Relaxed crystal structures

ScCu2 (I4/mmm), relaxed in r2SCAN+rVV10:
{"group": "I4/mmm", "cell": {"a": 3.254, "c": 8.304}, "sites": [["Sc", "2a", 0, 0, 0], ["Cu", "4e", 0, 0, 0.3251]]}

Mg2Cu (Fddd), relaxed in r2SCAN+rVV10:
{"group": "Fddd", "origin": 2, "cell": {"a": 5.186, "b": 8.959, "c": 18.184}, "sites": [["Cu", "16g", 0.125, 0.125, 0.4985], ["Mg", "16g", 0.125, 0.125, 0.0414], ["Mg", "16f", 0.125, 0.4596, 0.125]]}

NaCu4As (Cmcm), relaxed in r2SCAN+rVV10:
{"group": "Cmcm", "cell": {"a": 4.125, "b": 21.161, "c": 4.117}, "sites": [["Cu", "4c", 0, 0.032, 0.25], ["Cu", "4c", 0, 0.4695, 0.25], ["Cu", "4c", 0, 0.9039, 0.25], ["Cu", "4c", 0, 0.5977, 0.25], ["As", "4c", 0, 0.157, 0.25], ["Na", "4c", 0, 0.2995, 0.25]]}

LiCu4As (Cmcm), relaxed in r2SCAN+rVV10:
{"group": "Cmcm", "cell": {"a": 3.758, "b": 22.559, "c": 3.705}, "sites": [["Cu", "4c", 0, 0.0368, 0.25], ["Cu", "4c", 0, 0.4642, 0.25], ["Cu", "4c", 0, 0.8896, 0.25], ["Cu", "4c", 0, 0.6118, 0.25], ["As", "4c", 0, 0.1793, 0.25], ["Li", "4c", 0, 0.2962, 0.25]]}

KCu4As (Cmcm), relaxed in r2SCAN+rVV10:
{"group": "Cmcm", "cell": {"a": 4.206, "b": 22.884, "c": 4.194}, "sites": [["Cu", "4c", 0, 0.0287, 0.25], ["Cu", "4c", 0, 0.4726, 0.25], ["Cu", "4c", 0, 0.9135, 0.25], ["Cu", "4c", 0, 0.588, 0.25], ["As", "4c", 0, 0.1412, 0.25], ["K", "4c", 0, 0.3008, 0.25]]}

Li5Cu2Ge2 (P-3m1), relaxed in r2SCAN+rVV10:
{"group": "P-3m1", "cell": {"a": 4.221, "c": 7.779}, "sites": [["Li", "1a", 0, 0, 0], ["Li", "2c", 0, 0, 0.3099], ["Li", "2d", "1/3", "2/3", 0.5785], ["Cu", "2d", "1/3", "2/3", 0.8973], ["Ge", "2d", "1/3", "2/3", 0.2198]]}

Li5Cu2Ge2 (P-3m1), relaxed in r2SCAN+rVV10:
{"group": "P-3m1", "cell": {"a": 4.166, "c": 8.134}, "sites": [["Li", "1a", 0, 0, 0], ["Cu", "2c", 0, 0, 0.2987], ["Li", "2d", "1/3", "2/3", 0.5695], ["Li", "2d", "1/3", "2/3", 0.8831], ["Ge", "2d", "1/3", "2/3", 0.243]]}

Li5Cu2Ge2 (P-3m1), relaxed in PBE:
{"group": "P-3m1", "cell": {"a": 4.219, "c": 8.146}, "sites": [["Li", "1a", 0, 0, 0], ["Cu", "2c", 0, 0, 0.3038], ["Li", "2d", "1/3", "2/3", 0.5685], ["Li", "2d", "1/3", "2/3", 0.8843], ["Ge", "2d", "1/3", "2/3", 0.2411]]}

Na2Li3Cu2Ge2 (P-3m1), relaxed in PBE:
{"group": "P-3m1", "cell": {"a": 4.308, "c": 9.748}, "sites": [["Li", "1a", 0, 0, 0], ["Cu", "2c", 0, 0, 0.2415], ["Na", "2d", "1/3", "2/3", 0.5935], ["Li", "2d", "1/3", "2/3", 0.8913], ["Ge", "2d", "1/3", "2/3", 0.2143]]}

Li5Cu2Si2 (P-3m1), relaxed in r2SCAN+rVV10:
{"group": "P-3m1", "cell": {"a": 4.094, "c": 8.188}, "sites": [["Li", "1a", 0, 0, 0], ["Cu", "2c", 0, 0, 0.291], ["Li", "2d", "1/3", "2/3", 0.5715], ["Li", "2d", "1/3", "2/3", 0.883], ["Si", "2d", "1/3", "2/3", 0.2456]]}

Cu2In (P63/mmc), relaxed in r2SCAN+rVV10:
{"group": "P6_3/mmc", "cell": {"a": 4.384, "c": 5.283}, "sites": [["Cu", "2a", 0, 0, 0], ["Cu", "2d", "1/3", "2/3", 0.75], ["In", "2c", "1/3", "2/3", 0.25]]}
